Relaxed surfaces of ScNiBe2 (R-3m)

Miller indices refer to the conventional cell with roughly a = 4.6 Å, c = 22.5 Å. A slab's termination, or an adsorbate's site, needn't be the most stable one. Unless it was free, the lattice is the bulk crystal's, which may come from another functional.

A (10-11) slab (36 Be, 18 Ni and 18 Sc atoms), relaxed in r2SCAN:
72
Lattice="4.7248 0 0 0 15.1306 0 0 0 26.9743" pbc="T T F"
Sc 0 0.118 7.753
Sc 0 11.91 7.921
Sc 2.362 4.331 8.017
Be 2.362 13.504 8.001
Be 0 5.909 8.195
Ni 2.362 0.396 8.879
Ni 0 7.895 9.033
Be 1.141 2.198 9.235
Be 3.584 2.198 9.235
Be 1.251 9.744 9.2
Be 3.474 9.744 9.2
Ni 0 4.17 9.409
Ni 2.362 11.729 9.417
Be 1.177 13.759 9.756
Be 3.548 13.759 9.756
Be 1.193 6.211 9.858
Be 3.532 6.211 9.858
Ni 2.362 8.065 10.057
Ni 0 0.506 10.204
Sc 0 11.488 10.812
Sc 2.362 3.977 10.88
Be 0 2.496 11.142
Be 2.362 10.04 11.119
Sc 2.362 0.741 11.529
Sc 0 8.3 11.503
Be 2.362 6.579 11.841
Be 0 14.12 11.847
Sc 2.362 12.647 12.038
Sc 0 5.101 12.07
Ni 0 1.045 12.842
Ni 2.362 8.621 12.817
Be 1.24 2.869 13.201
Be 3.485 2.869 13.201
Be 1.121 10.445 13.194
Be 3.604 10.445 13.194
Ni 2.362 4.889 13.487
Ni 0 12.455 13.487
Be 1.24 6.91 13.774
Be 3.485 6.91 13.774
Be 1.121 14.464 13.78
Be 3.604 14.464 13.78
Ni 0 8.734 14.132
Ni 2.362 1.157 14.157
Sc 0 4.677 14.904
Sc 2.362 12.262 14.936
Be 2.362 3.2 15.133
Be 0 10.789 15.127
Sc 2.362 9.038 15.445
Sc 0 1.479 15.471
Be 0 7.283 15.832
Be 2.362 14.869 15.855
Sc 2.362 5.802 16.095
Sc 0 13.421 16.162
Ni 0 9.273 16.77
Ni 2.362 1.714 16.918
Be 1.193 3.567 17.116
Be 3.532 3.567 17.116
Be 1.177 11.15 17.218
Be 3.548 11.15 17.218
Ni 0 5.608 17.565
Ni 2.362 13.18 17.558
Be 1.141 7.58 17.739
Be 3.584 7.58 17.739
Be 1.251 0.035 17.774
Be 3.474 0.035 17.774
Ni 0 1.883 17.941
Ni 2.362 9.382 18.095
Be 0 3.869 18.78
Sc 2.362 5.447 18.957
Be 2.362 11.405 18.973
Sc 0 12.999 19.054
Sc 0 9.66 19.221

A (10-11) slab (18 Be, 9 Ni and 9 Sc atoms), relaxed in r2SCAN with the first 14 atoms held:
36
Lattice="4.7248 0 0 -2.3624 7.5653 0 0 0 26.5898" pbc="T T F"
Be 0 2.474 11.09
Sc 2.362 0.738 11.475
Be 2.362 6.567 11.859
Sc 0 5.1 12.062
Ni 0 1.046 12.805
Be 1.238 2.86 13.199
Be 3.487 2.86 13.199
Ni 2.362 4.889 13.487
Be -1.238 6.918 13.775
Be 1.238 6.918 13.775
Ni 2.362 1.167 14.169
Sc 0 4.678 14.912
Be 2.362 3.212 15.115
Sc 0 1.475 15.5
Sc 0 0.076 7.728
Sc 2.362 4.244 7.925
Be 0 5.899 7.986
Ni 2.362 0.365 8.849
Be 1.123 2.168 9.192
Be 3.602 2.168 9.192
Ni 0 4.143 9.406
Be -1.174 6.173 9.744
Be 1.174 6.173 9.744
Ni 0 0.474 10.179
Sc 2.362 3.961 10.839
Be 0 7.301 15.869
Sc 2.362 5.851 16.128
Ni 2.362 1.69 16.947
Be 1.196 3.553 17.088
Be 3.529 3.553 17.088
Ni 0 5.594 17.562
Be 1.232 0.002 17.787
Be 3.493 0.002 17.787
Ni 0 1.864 17.947
Be 0 3.833 18.757
Sc 2.362 5.266 18.96

A (01-12) slab (18 Be, 9 Ni and 9 Sc atoms), relaxed in r2SCAN:
36
Lattice="4.7248 0 0 0 7.9256 0 0 0 25.1883" pbc="T T F"
Sc 2.362 3.427 7.457
Be 1.095 0.897 7.634
Be 3.629 0.897 7.634
Ni 0 6.861 7.711
Be 0 4.731 8.307
Ni 0 2.557 8.723
Sc 2.362 6.48 8.828
Be 0 0.208 9.422
Sc 2.362 1.667 9.796
Be 1.191 4.122 10.012
Be 3.534 4.122 10.012
Ni 0 6.027 10.12
Ni 2.362 5.519 11.31
Be 1.238 7.468 11.331
Be 3.487 7.468 11.331
Sc 0 2.044 11.447
Be 2.362 3.402 12.015
Ni 2.362 1.146 12.594
Sc 0 5.109 12.594
Be 2.362 6.815 13.174
Sc 0 0.249 13.741
Be 1.238 2.749 13.857
Be 3.487 2.749 13.857
Ni 2.362 4.699 13.878
Ni 0 4.191 15.068
Be 1.191 6.096 15.177
Be 3.534 6.096 15.177
Sc 2.362 0.625 15.392
Be 0 2.084 15.767
Sc 2.362 3.737 16.36
Ni 0 7.66 16.465
Be 0 5.487 16.882
Ni 0 3.357 17.477
Be 1.095 1.395 17.554
Be 3.629 1.395 17.554
Sc 2.362 6.791 17.731

A (0001) slab (24 Be, 12 Ni and 12 Sc atoms), relaxed in r2SCAN:
48
Lattice="4.7248 0 0 0 8.1836 0 0 0 29.7827" pbc="T T F"
Sc 2.362 1.172 7.788
Ni 0 0.014 7.869
Sc 0 5.583 7.888
Be 0 1.481 9.396
Be 1.239 3.447 9.42
Be 3.486 3.447 9.42
Be 2.362 5.362 9.443
Be 1.223 7.43 9.444
Be 3.502 7.43 9.444
Sc 2.362 1.381 11.084
Ni 0 2.748 11.148
Sc 0 5.441 11.065
Ni 0 0.027 11.154
Ni 2.362 6.791 11.174
Ni 2.362 4.085 11.295
Be 0 1.391 12.932
Be 1.205 7.506 12.923
Be 3.52 7.506 12.923
Be 1.137 3.36 12.988
Be 3.588 3.36 12.988
Be 2.362 5.515 12.987
Sc 0 5.471 14.347
Sc 2.362 1.346 14.402
Ni 0 2.732 14.907
Ni 2.362 6.815 14.876
Sc 0 0.018 15.381
Sc 2.362 4.077 15.436
Be 0 4.033 16.796
Be 1.225 6.187 16.795
Be 3.5 6.187 16.795
Be 1.157 2.041 16.86
Be 3.567 2.041 16.86
Be 2.362 8.157 16.851
Ni 0 5.463 18.488
Ni 2.362 1.337 18.628
Ni 0 2.757 18.608
Ni 2.362 6.799 18.635
Sc 2.362 4.107 18.718
Sc 0 8.166 18.698
Be 1.139 2.118 20.339
Be 3.585 2.118 20.339
Be 0 4.186 20.34
Be 1.124 6.101 20.362
Be 3.601 6.101 20.362
Be 2.362 8.067 20.387
Ni 2.362 1.35 21.914
Sc 2.362 3.965 21.895
Sc 0 0.192 21.994

A (02-21) slab (30 Be, 15 Ni and 15 Sc atoms), relaxed in r2SCAN with the first 20 atoms held:
60
Lattice="4.7248 0 0 -2.3624 14.945 0 0 0 24.7415" pbc="T T F"
Sc 0 14.572 10.506
Be 0 1.402 10.603
Be -1.238 8.866 10.701
Be 1.238 8.866 10.701
Sc 2.362 2.869 10.803
Ni 2.362 6.974 11.179
Ni 2.362 10.742 11.525
Ni 2.362 14.51 11.87
Sc 0 3.67 12.246
Be -1.238 12.618 12.349
Be 1.238 12.618 12.349
Be 2.362 5.137 12.446
Sc 0 6.912 12.543
Be 2.362 8.688 12.641
Be 1.238 1.207 12.738
Be 3.487 1.207 12.738
Sc 0 10.155 12.841
Ni 0 14.26 13.217
Ni 2.362 3.083 13.562
Ni 2.362 6.851 13.907
Ni 0 11.104 7.819
Sc 2.362 3.935 8.054
Ni 0 14.922 8.12
Be -1.128 13.045 8.32
Be 1.128 13.045 8.32
Be 0 5.45 8.529
Sc 2.362 10.52 8.578
Be 1.102 1.602 8.742
Be 3.622 1.602 8.742
Sc 2.362 7.22 8.657
Be 0 9.04 8.722
Ni 2.362 14.655 9.094
Ni 0 3.435 9.459
Ni 0 7.188 9.85
Sc 0 11.344 10.204
Be 1.19 5.29 10.297
Be 3.535 5.29 10.297
Be 2.362 12.791 10.389
Sc 2.362 10.984 14.342
Be 1.253 4.933 14.405
Be 3.472 4.933 14.405
Be 0 12.399 14.4
Sc 2.362 14.198 14.479
Be 2.362 1.071 14.726
Be -1.201 8.548 14.783
Be 1.201 8.548 14.783
Sc 0 2.533 14.888
Ni 0 6.682 15.149
Ni 0 10.369 15.619
Ni 0 14.017 15.949
Be 0 4.831 16.238
Sc 2.362 6.562 16.405
Be -1.089 12.164 16.352
Be 1.089 12.164 16.352
Sc 2.362 3.23 16.52
Be 0 8.339 16.544
Be 1.121 0.677 16.595
Be 3.604 0.677 16.595
Ni 2.362 13.804 16.871
Sc 2.362 9.834 17.04

A (11-26) slab (36 Be, 18 Ni and 18 Sc atoms), relaxed in r2SCAN:
72
Lattice="8.1836 0 0 2.7279 8.8146 0 0 0 26.7769" pbc="T T F"
Be 2.641 1.016 7.742
Sc 2.65 6.492 8.002
Sc 5.589 7.193 8.341
Be 0.766 0.313 8.521
Be 4.773 0.268 8.549
Ni 4.03 2.394 8.55
Sc 6.826 2.39 8.516
Be 8.884 4.61 8.536
Ni 1.387 2.503 8.626
Be 4.687 4.506 8.555
Ni 8.299 6.817 8.655
Be 2.756 4.009 9.372
Be 9.531 8.535 9.381
Sc 6.814 5.206 10.095
Ni 4.087 5.648 10.338
Sc 2.738 1.137 10.436
Ni 8.157 1.134 10.398
Ni 5.498 1.214 10.414
Be 4.779 3.338 10.363
Be 3.508 7.837 10.375
Be 7.474 7.92 10.417
Be 8.784 3.314 10.456
Sc 9.586 6.079 10.681
Be 5.417 7.25 11.347
Be 6.868 2.703 11.392
Sc 2.724 3.93 12.111
Be 8.819 2.099 12.349
Be 4.762 2.05 12.382
Ni 8.187 4.359 12.408
Be 3.476 6.665 12.392
Ni 6.828 8.688 12.374
Ni 4.1 8.793 12.409
Sc 9.552 8.786 12.403
Be 7.529 6.58 12.486
Sc 5.462 4.748 12.604
Be 2.788 1.443 13.321
Be 9.488 6.007 13.456
Sc 6.814 2.702 14.172
Be 4.746 0.87 14.291
Be 0.616 0.784 14.385
Ni 4.088 3.09 14.369
Be 3.457 5.35 14.428
Be 7.514 5.399 14.395
Ni 2.72 7.471 14.368
Sc 5.451 7.478 14.374
Ni 8.175 7.576 14.403
Sc 1.368 3.519 14.666
Be 6.859 0.199 15.43
Be 5.407 4.746 15.385
Sc 2.69 1.37 16.095
Be 3.491 4.136 16.321
Sc 9.537 6.312 16.341
Ni 8.189 1.801 16.439
Be 7.496 4.111 16.414
Ni 6.778 6.236 16.363
Ni 4.118 6.316 16.379
Be 7.53 8.344 16.36
Be 3.312 8.427 16.402
Sc 5.461 2.243 16.681
Be 1.335 3.44 17.405
Be 5.473 7.729 17.396
Ni 3.976 0.633 18.121
Be 3.392 2.839 18.241
Be 7.589 2.943 18.222
Ni 2.705 4.947 18.151
Ni 8.245 5.055 18.227
Be 7.502 7.181 18.228
Sc 5.45 5.059 18.26
Be 3.326 7.137 18.256
Sc 6.687 0.256 18.436
Sc 1.441 0.958 18.775
Be 9.634 6.434 19.035

A (02-21) slab (60 Be, 30 Ni and 30 Sc atoms), relaxed in r2SCAN:
120
Lattice="9.4496 0 0 -2.3624 14.945 0 0 0 25.0868" pbc="T T F"
Ni -0.003 11.141 7.844
Sc 2.365 3.96 8.054
Sc 7.088 3.95 8.051
Ni 7.089 0.037 8.228
Ni -0.002 14.925 8.172
Be -1.141 13.06 8.355
Be 1.133 13.061 8.357
Be -0.001 5.472 8.529
Sc 2.444 10.559 8.543
Sc 7.002 10.556 8.515
Be 3.608 13.147 8.463
Be 5.85 13.147 8.465
Be 4.728 5.461 8.55
Sc 2.366 7.242 8.674
Sc 7.085 7.238 8.673
Be -0.001 9.073 8.707
Be 1.135 1.633 8.788
Be 3.589 1.629 8.789
Be 5.762 1.623 8.755
Be 8.415 1.627 8.754
Be 4.723 8.956 8.866
Ni 2.329 14.699 9.14
Ni 7.122 14.706 9.143
Ni 4.72 3.444 9.477
Ni 0.005 3.455 9.47
Ni 4.728 7.127 9.948
Ni -0.001 7.206 9.855
Sc -0.01 11.326 10.197
Sc 4.733 11.302 10.202
Be 1.184 5.305 10.301
Be 3.515 5.283 10.306
Be 5.945 5.273 10.302
Be 8.257 5.296 10.296
Be 2.379 12.765 10.377
Be 7.07 12.768 10.381
Sc -0.002 14.576 10.589
Sc 4.727 14.575 10.606
Be 0.015 1.417 10.707
Be 4.709 1.416 10.704
Sc 7.092 2.827 10.74
Be -1.245 8.885 10.679
Be 1.244 8.884 10.679
Be 3.461 8.882 10.679
Be 5.989 8.884 10.679
Sc 2.357 2.877 10.788
Ni 2.355 6.983 11.202
Ni 7.096 6.98 11.198
Ni 2.368 10.741 11.509
Ni 7.081 10.737 11.505
Ni 2.367 14.485 11.865
Ni 7.084 14.489 11.882
Sc -0.016 3.685 12.245
Sc 4.739 3.697 12.236
Be -1.242 12.6 12.347
Be 1.241 12.599 12.347
Be 3.502 12.594 12.344
Be 5.948 12.595 12.344
Be 2.355 5.119 12.446
Be 7.094 5.113 12.436
Sc 0 6.912 12.543
Sc 4.725 6.912 12.543
Be 7.095 8.706 12.641
Be 1.242 1.224 12.74
Be 3.501 1.229 12.743
Be 5.947 1.231 12.743
Be 8.209 1.225 12.74
Be 2.355 8.712 12.651
Sc 0.016 10.139 12.842
Sc 4.71 10.128 12.851
Ni 0.004 14.28 13.205
Ni 4.721 14.285 13.222
Ni 2.369 3.088 13.582
Ni 7.081 3.084 13.578
Ni 2.354 6.845 13.888
Ni 7.095 6.841 13.885
Sc 7.093 10.948 14.299
Sc 2.358 10.998 14.347
Be 1.245 4.94 14.408
Be 3.46 4.941 14.408
Be 5.988 4.943 14.408
Be 8.205 4.94 14.408
Be -0.015 12.407 14.38
Be 4.741 12.409 14.383
Sc 2.36 14.195 14.481
Sc 7.089 14.193 14.498
Be 2.38 1.057 14.706
Be 7.07 1.06 14.71
Be -1.184 8.52 14.786
Be 1.193 8.529 14.791
Be 5.934 8.542 14.781
Be 3.505 8.552 14.785
Sc 0.01 2.498 14.89
Sc 4.716 2.523 14.885
Ni 4.722 6.698 15.139
Ni 0.001 6.619 15.232
Ni -0.005 10.37 15.617
Ni 4.729 10.381 15.61
Ni -0.035 14.064 15.944
Ni 4.758 14.07 15.947
Be 4.726 4.869 16.221
Be -1.135 12.192 16.299
Be 1.035 12.198 16.332
Be 3.688 12.202 16.332
Be 5.861 12.196 16.298
Be 0.001 4.752 16.38
Sc 2.365 6.587 16.414
Sc 7.084 6.583 16.413
Sc 7.006 3.266 16.543
Be 4.722 8.363 16.537
Be 3.6 0.678 16.621
Be 5.842 0.678 16.624
Sc 2.448 3.269 16.572
Be 0.001 8.353 16.558
Be 1.141 0.765 16.732
Be 8.317 0.764 16.729
Ni 2.36 13.788 16.859
Ni 7.089 13.845 16.915
Sc 2.362 9.874 17.036
Sc 7.085 9.865 17.033
Ni 0.003 2.684 17.243
